Relaxed structures: Ge0.875Sn0.125/Si0.0625Ge0.84375Sn0.09375 on Ge0.9Sn0.1(001)

Each layer is strained to the substrate's lattice, and an alloy is one quasirandom cell.

Bulk Si0.0625Ge0.84375Sn0.09375, strained in its (001) plane (27 Ge, 2 Si and 3 Sn atoms), relaxed in r2SCAN+rVV10:
32
Lattice="8.1162 0 0 0 8.1162 0 0 0 11.4232" pbc="T T T"
Ge 0.005 4.146 0.782
Ge 4.054 4.142 0.793
Ge 0 8.032 0.786
Ge 4.058 8.032 0.796
Ge 2.023 4.086 2.197
Ge 6.093 4.086 2.197
Ge 2.041 8.085 2.172
Ge 6.075 8.085 2.172
Ge 2.016 2.009 3.571
Ge 6.101 2.004 3.577
Ge 2.042 6.102 3.595
Ge 6.074 6.107 3.602
Si 0.005 1.931 4.927
Ge 0.004 6.178 4.933
Ge 4.054 2.021 5.006
Ge 4.054 6.091 5.006
Ge 0.03 0.009 6.396
Sn -0.001 4.046 6.377
Ge 4.056 4.075 6.408
Ge 4.031 8.097 6.424
Si 2.029 8.092 7.797
Ge 6.09 8.092 7.797
Ge 2.109 4.088 7.873
Ge 6.005 4.092 7.873
Ge 2.047 1.985 9.118
Ge 6.069 2.018 9.144
Ge 2.041 6.131 9.28
Ge 6.075 6.106 9.305
Sn 0.006 2.028 10.696
Sn 4.052 2.011 10.726
Ge 0.004 6.093 10.713
Ge 4.053 6.107 10.735

A superlattice of the two layers (85 Ge, 3 Si and 8 Sn atoms), relaxed in r2SCAN:
96
Lattice="8.1162 0 0 0 8.1162 0 0 0 34.4959" pbc="T T T"
Ge 4.067 0.011 0.749
Ge 8.111 0.011 0.694
Ge 4.074 4.044 0.737
Ge 8.101 4.042 0.685
Ge 2.01 4.065 2.081
Ge 2.01 8.103 2.124
Ge 6.109 4.053 2.152
Ge 6.111 8.113 2.151
Ge 1.946 2.05 3.456
Ge 2.032 6.057 3.542
Ge 6.179 2.024 3.55
Ge 6.088 6.083 3.589
Ge 0.053 2.044 4.985
Sn 4.016 2.04 4.996
Ge 0.025 6.066 4.973
Ge 4.037 6.058 5.017
Ge 0.105 8.102 6.35
Ge 0.028 4.068 6.435
Ge 4.044 4.123 6.548
Ge 3.939 8.03 6.463
Sn 6.114 0.049 7.855
Ge 6.127 4.029 7.869
Ge 2.001 4.092 7.948
Ge 1.986 8.075 7.935
Ge 1.949 2.025 9.309
Ge 6.182 2.125 9.383
Ge 2.009 6.085 9.433
Sn 6.091 6.013 9.521
Sn 4.044 2.048 10.868
Ge 0.028 2.05 10.856
Ge 0.108 6.077 10.957
Ge 3.94 6.073 10.978
Ge 0.023 0.004 12.305
Ge 0.048 4.062 12.33
Ge 4.011 4.122 12.446
Ge 4.036 8.054 12.413
Ge 6.125 4.094 13.743
Ge 1.989 4.066 13.834
Ge 1.993 8.11 13.799
Ge 6.121 8.081 13.751
Ge 6.178 2.033 15.101
Ge 1.938 2.025 15.179
Ge 6.114 6.082 15.226
Ge 2.001 6.091 15.253
Sn 4.078 2.041 16.626
Ge 8.096 2.027 16.635
Ge 4.064 6.077 16.646
Ge 8.108 6.088 16.681
Ge 8.105 0.009 18.075
Ge 8.105 4.047 18.079
Ge 4.067 8.038 18.105
Ge 4.067 4.135 18.158
Ge 2.008 4.059 19.52
Ge 6.107 4.062 19.547
Ge 2.035 8.111 19.479
Ge 6.079 8.107 19.498
Ge 2.021 2.005 20.925
Ge 6.096 1.998 20.944
Ge 2.021 6.105 20.897
Ge 6.095 6.111 20.922
Si 0.007 1.927 22.286
Ge 4.05 6.092 22.319
Ge 0.008 6.18 22.282
Ge 4.051 2.021 22.372
Sn 0 4.046 23.74
Ge 0.033 0.006 23.758
Ge 4.054 4.086 23.76
Ge 4.028 8.086 23.774
Ge 2.114 4.092 25.243
Ge 6 4.097 25.243
Si 2.032 8.088 25.16
Ge 6.087 8.088 25.161
Ge 2.053 1.98 26.488
Ge 6.063 2.015 26.519
Ge 2.045 6.137 26.658
Ge 6.071 6.111 26.687
Sn 0.009 2.027 28.072
Sn 4.049 1.998 28.118
Ge 0.007 6.096 28.094
Ge 4.051 6.12 28.133
Ge 0.01 4.149 29.588
Ge 4.049 4.141 29.595
Ge 0.003 8.032 29.6
Ge 4.055 8.034 29.654
Ge 2.027 4.091 31.015
Ge 6.09 4.089 30.994
Ge 2.017 8.082 31.032
Ge 6.099 8.084 31.019
Ge 1.996 2.031 32.414
Ge 6.12 2.03 32.399
Ge 6.084 6.083 32.434
Ge 2.033 6.083 32.457
Ge 4.065 2.026 33.802
Si 8.109 2.029 33.807
Ge 8.106 6.083 33.815
Ge 4.069 6.087 33.853
